Relaxed surfaces of BiSb3Te6 (R-3m)

Miller indices refer to the conventional cell with roughly a = 8.8 Å, c = 33.1 Å. A slab's termination, or an adsorbate's site, needn't be the most stable one. Unless it was free, the lattice is the bulk crystal's, which may come from another functional.

A (0001) slab with N added as an adsorbate (2 Bi, 1 N, 6 Sb and 12 Te atoms, net moment 0.5 μB), relaxed in RPBE with the first 12 atoms held:
21
Lattice="8.473 0 0 -4.2365 7.3379 0 0 0 21.9127" pbc="T T F"
Te 0 2.377 5.824
Te -2.178 6.15 5.824
Te 2.178 6.15 5.824
Te 4.237 2.446 5.873
Sb 2.109 1.218 7.615
Sb 6.364 1.218 7.615
Bi 0 4.892 7.582
Sb 4.237 4.902 7.615
Te 0 0 9.706
Te 4.237 0 9.706
Te -2.118 3.669 9.706
Te 2.118 3.669 9.706
Sb -2.141 6.173 11.705
Sb 2.147 6.176 11.697
Bi 4.239 2.495 11.765
Sb 0.002 2.479 12.166
Te 4.237 4.988 13.516
Te 2.147 1.105 13.603
Te 6.329 1.106 13.602
N 0.008 3.556 13.93
Te 0.001 5.527 13.893

A (0001) slab with N added as an adsorbate (2 Bi, 1 N, 6 Sb and 12 Te atoms, net moment 0.4 μB), relaxed in RPBE with the first 12 atoms held:
21
Lattice="8.473 0 0 -4.2365 7.3379 0 0 0 21.9127" pbc="T T F"
Te 0 2.377 5.824
Te -2.178 6.15 5.824
Te 2.178 6.15 5.824
Te 4.237 2.446 5.873
Sb 2.109 1.218 7.615
Sb 6.364 1.218 7.615
Bi 0 4.892 7.582
Sb 4.237 4.902 7.615
Te 0 0 9.706
Te 4.237 0 9.706
Te -2.118 3.669 9.706
Te 2.118 3.669 9.706
N -1.041 4.291 11.313
Sb 2.299 6.221 11.623
Bi 4.222 2.442 11.944
Sb 0.133 2.798 12.315
Sb -1.741 6.054 12.316
Te 6.479 1.22 13.582
Te 4.302 5.007 13.583
Te 2.405 1.392 14.068
Te 0.301 5.063 14.101

A (0001) slab with N added as an adsorbate (2 Bi, 1 N, 6 Sb and 12 Te atoms, net moment 0.5 μB), relaxed in RPBE with the first 12 atoms held:
21
Lattice="8.473 0 0 -4.2365 7.3379 0 0 0 21.9127" pbc="T T F"
Te 0 2.377 5.824
Te -2.178 6.15 5.824
Te 2.178 6.15 5.824
Te 4.237 2.446 5.873
Sb 2.109 1.218 7.615
Sb 6.364 1.218 7.615
Bi 0 4.892 7.582
Sb 4.237 4.902 7.615
Te 0 0 9.706
Te 4.237 0 9.706
Te -2.118 3.669 9.706
Te 2.118 3.669 9.706
Sb 0.06 2.413 11.721
Sb -2.078 6.094 11.736
Sb 2.181 6.093 11.739
Bi 4.266 2.434 12.029
Te 0.033 4.875 13.472
Te 1.997 1.164 13.566
Te 4.229 5.027 13.573
Te 6.873 0.925 13.93
N 5.179 1.918 13.972

A (0001) slab with N added as an adsorbate (2 Bi, 1 N, 6 Sb and 12 Te atoms), relaxed in RPBE with the first 12 atoms held:
21
Lattice="8.473 0 0 -4.2365 7.3379 0 0 0 21.9127" pbc="T T F"
Te 0 2.377 5.824
Te -2.178 6.15 5.824
Te 2.178 6.15 5.824
Te 4.237 2.446 5.873
Sb 2.109 1.218 7.615
Sb 6.364 1.218 7.615
Bi 0 4.892 7.582
Sb 4.237 4.902 7.615
Te 0 0 9.706
Te 4.237 0 9.706
Te -2.118 3.669 9.706
Te 2.118 3.669 9.706
Bi 4.309 2.459 11.705
Sb -2.084 6.114 11.741
Sb 2.174 6.109 11.713
Sb 0.06 2.43 12.201
Te -0.017 5.01 13.536
Te 4.256 4.958 13.518
Te 6.286 1.158 13.621
Te 2.62 0.82 13.977
N 1.034 1.995 13.967

A (0001) slab with N added as an adsorbate (2 Bi, 1 N, 6 Sb and 12 Te atoms), relaxed in RPBE with the first 12 atoms held:
21
Lattice="8.473 0 0 -4.2365 7.3379 0 0 0 21.9127" pbc="T T F"
Te 0 2.377 5.824
Te -2.178 6.15 5.824
Te 2.178 6.15 5.824
Te 4.237 2.446 5.873
Sb 2.109 1.218 7.615
Sb 6.364 1.218 7.615
Bi 0 4.892 7.582
Sb 4.237 4.902 7.615
Te 0 0 9.706
Te 4.237 0 9.706
Te -2.118 3.669 9.706
Te 2.118 3.669 9.706
Sb 2.244 6.261 11.608
Sb -2.095 6.209 11.708
Sb -0.001 2.548 11.925
Bi 4.248 2.556 11.875
Te 6.421 1.169 13.527
Te 2.074 1.223 13.57
Te 4.591 4.926 13.804
Te -0.374 4.861 13.855
N -2.114 4.512 14.809

A (0001) slab (2 Bi, 6 Sb and 12 Te atoms), relaxed in RPBE with the first 12 atoms held:
20
Lattice="8.473 0 0 -4.2365 7.3379 0 0 0 21.9127" pbc="T T F"
Te 0 2.377 5.824
Te -2.178 6.15 5.824
Te 2.178 6.15 5.824
Te 4.237 2.446 5.873
Sb 2.109 1.218 7.615
Sb 6.364 1.218 7.615
Bi 0 4.892 7.582
Sb 4.237 4.902 7.615
Te 0 0 9.706
Te 4.237 0 9.706
Te -2.118 3.669 9.706
Te 2.118 3.669 9.706
Sb 0 2.437 11.788
Bi 4.237 2.451 11.811
Sb -2.129 6.121 11.779
Sb 2.129 6.122 11.779
Te 0 4.892 13.507
Te 2.061 1.192 13.558
Te 6.412 1.193 13.558
Te 4.236 4.96 13.558

A (0001) slab with C added as an adsorbate (2 Bi, 1 C, 6 Sb and 12 Te atoms), relaxed in RPBE with the first 12 atoms held:
21
Lattice="8.473 0 0 -4.2365 7.3379 0 0 0 21.9127" pbc="T T F"
Te 0 2.377 5.824
Te -2.178 6.15 5.824
Te 2.178 6.15 5.824
Te 4.237 2.446 5.873
Sb 2.109 1.218 7.615
Sb 6.364 1.218 7.615
Bi 0 4.892 7.582
Sb 4.237 4.902 7.615
Te 0 0 9.706
Te 4.237 0 9.706
Te -2.118 3.669 9.706
Te 2.118 3.669 9.706
Sb 2.148 6.135 11.678
Sb -2.111 6.21 11.721
Sb 0.146 2.482 11.793
Bi 4.508 2.394 12.025
Te 2.183 1.188 13.531
Te 4.169 5.063 13.493
C -0.183 3.525 13.633
Te -0.078 5.586 13.914
Te 6.831 2.109 14.214

A (0001) slab with C added as an adsorbate (2 Bi, 1 C, 6 Sb and 12 Te atoms), relaxed in RPBE with the first 12 atoms held:
21
Lattice="8.473 0 0 -4.2365 7.3379 0 0 0 21.9127" pbc="T T F"
Te 0 2.377 5.824
Te -2.178 6.15 5.824
Te 2.178 6.15 5.824
Te 4.237 2.446 5.873
Sb 2.109 1.218 7.615
Sb 6.364 1.218 7.615
Bi 0 4.892 7.582
Sb 4.237 4.902 7.615
Te 0 0 9.706
Te 4.237 0 9.706
Te -2.118 3.669 9.706
Te 2.118 3.669 9.706
Sb 0.097 2.336 11.781
Bi 4.288 2.419 11.773
Sb 2.261 6.087 11.769
Sb -2.004 6.051 11.865
Te 6.456 1.163 13.541
Te 2.078 1.172 13.561
Te 4.258 4.962 13.555
C -1.034 5.493 13.624
Te 0.644 4.513 14.085

A (0001) slab with C added as an adsorbate (2 Bi, 1 C, 6 Sb and 12 Te atoms, net moment 1.8 μB), relaxed in RPBE with the first 12 atoms held:
21
Lattice="8.473 0 0 -4.2365 7.3379 0 0 0 21.9127" pbc="T T F"
Te 0 2.377 5.824
Te -2.178 6.15 5.824
Te 2.178 6.15 5.824
Te 4.237 2.446 5.873
Sb 2.109 1.218 7.615
Sb 6.364 1.218 7.615
Bi 0 4.892 7.582
Sb 4.237 4.902 7.615
Te 0 0 9.706
Te 4.237 0 9.706
Te -2.118 3.669 9.706
Te 2.118 3.669 9.706
Sb 2.205 6.165 11.514
C -1.804 3.849 11.719
Bi 4.347 2.509 12.363
Sb -0.02 2.661 12.482
Sb -1.943 5.988 12.484
Te 6.487 1.032 13.846
Te 4.134 5.103 13.844
Te 0.246 5.034 14.096
Te 2.31 1.333 14.274

A (0001) slab with C added as an adsorbate (2 Bi, 1 C, 6 Sb and 12 Te atoms), relaxed in RPBE with the first 12 atoms held:
21
Lattice="8.473 0 0 -4.2365 7.3379 0 0 0 21.9127" pbc="T T F"
Te 0 2.377 5.824
Te -2.178 6.15 5.824
Te 2.178 6.15 5.824
Te 4.237 2.446 5.873
Sb 2.109 1.218 7.615
Sb 6.364 1.218 7.615
Bi 0 4.892 7.582
Sb 4.237 4.902 7.615
Te 0 0 9.706
Te 4.237 0 9.706
Te -2.118 3.669 9.706
Te 2.118 3.669 9.706
Sb 2.077 6.043 11.505
Sb -2.198 6.147 11.82
Bi 4.112 2.401 11.956
Sb -0.217 2.454 12.004
Te 0.077 4.991 13.445
Te 1.933 1.147 13.596
C 4.457 3.345 14.008
Te 4.404 5.438 14.023
Te 6.092 2.01 14.227

A (0001) slab with C added as an adsorbate (2 Bi, 1 C, 6 Sb and 12 Te atoms, net moment 0.5 μB), relaxed in RPBE with the first 12 atoms held:
21
Lattice="8.473 0 0 -4.2365 7.3379 0 0 0 21.9127" pbc="T T F"
Te 0 2.377 5.824
Te -2.178 6.15 5.824
Te 2.178 6.15 5.824
Te 4.237 2.446 5.873
Sb 2.109 1.218 7.615
Sb 6.364 1.218 7.615
Bi 0 4.892 7.582
Sb 4.237 4.902 7.615
Te 0 0 9.706
Te 4.237 0 9.706
Te -2.118 3.669 9.706
Te 2.118 3.669 9.706
Sb 0.086 2.398 11.725
Sb -2.063 6.083 11.73
Sb 2.213 6.091 11.75
Bi 4.279 2.42 11.991
Te 0.058 4.861 13.453
Te 2.035 1.158 13.558
Te 4.253 4.989 13.561
C 5.17 1.931 14.018
Te 6.897 0.905 14.112

A (0001) slab with O added as an adsorbate (2 Bi, 1 O, 6 Sb and 12 Te atoms), relaxed in RPBE with the first 12 atoms held:
21
Lattice="8.473 0 0 -4.2365 7.3379 0 0 0 21.9127" pbc="T T F"
Te 0 2.377 5.824
Te -2.178 6.15 5.824
Te 2.178 6.15 5.824
Te 4.237 2.446 5.873
Sb 2.109 1.218 7.615
Sb 6.364 1.218 7.615
Bi 0 4.892 7.582
Sb 4.237 4.902 7.615
Te 0 0 9.706
Te 4.237 0 9.706
Te -2.118 3.669 9.706
Te 2.118 3.669 9.706
Bi 4.256 2.431 11.741
Sb -0.002 2.432 11.755
Sb 2.139 6.116 11.765
Sb -2.19 6.165 11.982
Te 6.406 1.192 13.552
Te 2.029 1.296 13.56
Te 4.146 4.932 13.561
O -1.157 5.601 13.732
Te 0.525 4.584 13.807

A (0001) slab with O added as an adsorbate (2 Bi, 1 O, 6 Sb and 12 Te atoms), relaxed in RPBE with the first 12 atoms held:
21
Lattice="8.473 0 0 -4.2365 7.3379 0 0 0 21.9127" pbc="T T F"
Te 0 2.377 5.824
Te -2.178 6.15 5.824
Te 2.178 6.15 5.824
Te 4.237 2.446 5.873
Sb 2.109 1.218 7.615
Sb 6.364 1.218 7.615
Bi 0 4.892 7.582
Sb 4.237 4.902 7.615
Te 0 0 9.706
Te 4.237 0 9.706
Te -2.118 3.669 9.706
Te 2.118 3.669 9.706
Sb 0.008 2.452 11.695
Sb -2.135 6.121 11.794
Sb 2.133 6.13 11.814
Bi 4.238 2.374 11.894
Te 2.016 1.147 13.533
Te 6.457 1.155 13.538
Te -0.004 4.878 13.511
O 4.236 3.534 13.841
Te 4.246 5.478 13.87

A (0001) slab with O added as an adsorbate (2 Bi, 1 O, 6 Sb and 12 Te atoms), relaxed in RPBE with the first 12 atoms held:
21
Lattice="8.473 0 0 -4.2365 7.3379 0 0 0 21.9127" pbc="T T F"
Te 0 2.377 5.824
Te -2.178 6.15 5.824
Te 2.178 6.15 5.824
Te 4.237 2.446 5.873
Sb 2.109 1.218 7.615
Sb 6.364 1.218 7.615
Bi 0 4.892 7.582
Sb 4.237 4.902 7.615
Te 0 0 9.706
Te 4.237 0 9.706
Te -2.118 3.669 9.706
Te 2.118 3.669 9.706
Sb -2.373 6.257 11.662
Bi 4.202 2.464 11.784
Sb -0.033 2.514 11.918
Sb 2.045 6.11 11.909
Te 2.017 1.209 13.558
Te 6.367 1.215 13.612
Te 4.194 4.986 13.558
Te 0.325 4.713 13.974
O 1.67 3.949 15.036

A (0001) slab with O added as an adsorbate (2 Bi, 1 O, 6 Sb and 12 Te atoms), relaxed in RPBE with the first 12 atoms held:
21
Lattice="8.473 0 0 -4.2365 7.3379 0 0 0 21.9127" pbc="T T F"
Te 0 2.377 5.824
Te -2.178 6.15 5.824
Te 2.178 6.15 5.824
Te 4.237 2.446 5.873
Sb 2.109 1.218 7.615
Sb 6.364 1.218 7.615
Bi 0 4.892 7.582
Sb 4.237 4.902 7.615
Te 0 0 9.706
Te 4.237 0 9.706
Te -2.118 3.669 9.706
Te 2.118 3.669 9.706
Sb 2.146 6.113 11.69
Bi 4.27 2.421 11.795
Sb -2.163 6.123 11.754
Sb -0.037 2.522 12.015
Te 4.217 4.945 13.542
Te -0.052 5.046 13.516
Te 6.369 1.15 13.561
O 1.075 2.13 13.751
Te 2.584 0.858 13.874

A (0001) slab with CO added as an adsorbate (2 Bi, 1 C, 1 O, 6 Sb and 12 Te atoms), relaxed in RPBE with the first 12 atoms held:
22
Lattice="8.473 0 0 -4.2365 7.3379 0 0 0 21.9127" pbc="T T F"
Te 0 2.377 5.824
Te -2.178 6.15 5.824
Te 2.178 6.15 5.824
Te 4.237 2.446 5.873
Sb 2.109 1.218 7.615
Sb 6.364 1.218 7.615
Bi 0 4.892 7.582
Sb 4.237 4.902 7.615
Te 0 0 9.706
Te 4.237 0 9.706
Te -2.118 3.669 9.706
Te 2.118 3.669 9.706
Sb 0.001 2.435 11.78
Bi 4.237 2.446 11.81
Sb -2.126 6.119 11.781
Sb 2.128 6.12 11.78
Te 0 4.892 13.507
Te 2.061 1.19 13.558
Te 6.413 1.189 13.556
Te 4.237 4.958 13.558
C 6.709 1.115 18.172
O 7.626 0.581 18.588

A (0001) slab (2 Bi, 6 Sb and 12 Te atoms), relaxed in r2SCAN+D4:
20
Lattice="8.6374 0 0 -4.3187 7.4802 0 0 0 21.8687" pbc="T T F"
Te 0 2.417 7.237
Te -2.226 6.272 7.237
Te 2.226 6.272 7.237
Te 4.319 2.493 7.279
Sb 2.15 1.241 8.949
Sb 6.487 1.241 8.949
Bi 0 4.987 8.909
Sb 4.319 4.998 8.949
Te 0 0 10.934
Te 4.319 0 10.934
Te -2.159 3.74 10.934
Te 2.159 3.74 10.934
Sb 0 2.483 12.92
Sb -2.169 6.239 12.92
Sb 2.169 6.239 12.92
Bi 4.319 2.493 12.959
Te 2.093 1.208 14.632
Te 6.544 1.208 14.632
Te 0 4.987 14.59
Te 4.319 5.063 14.632
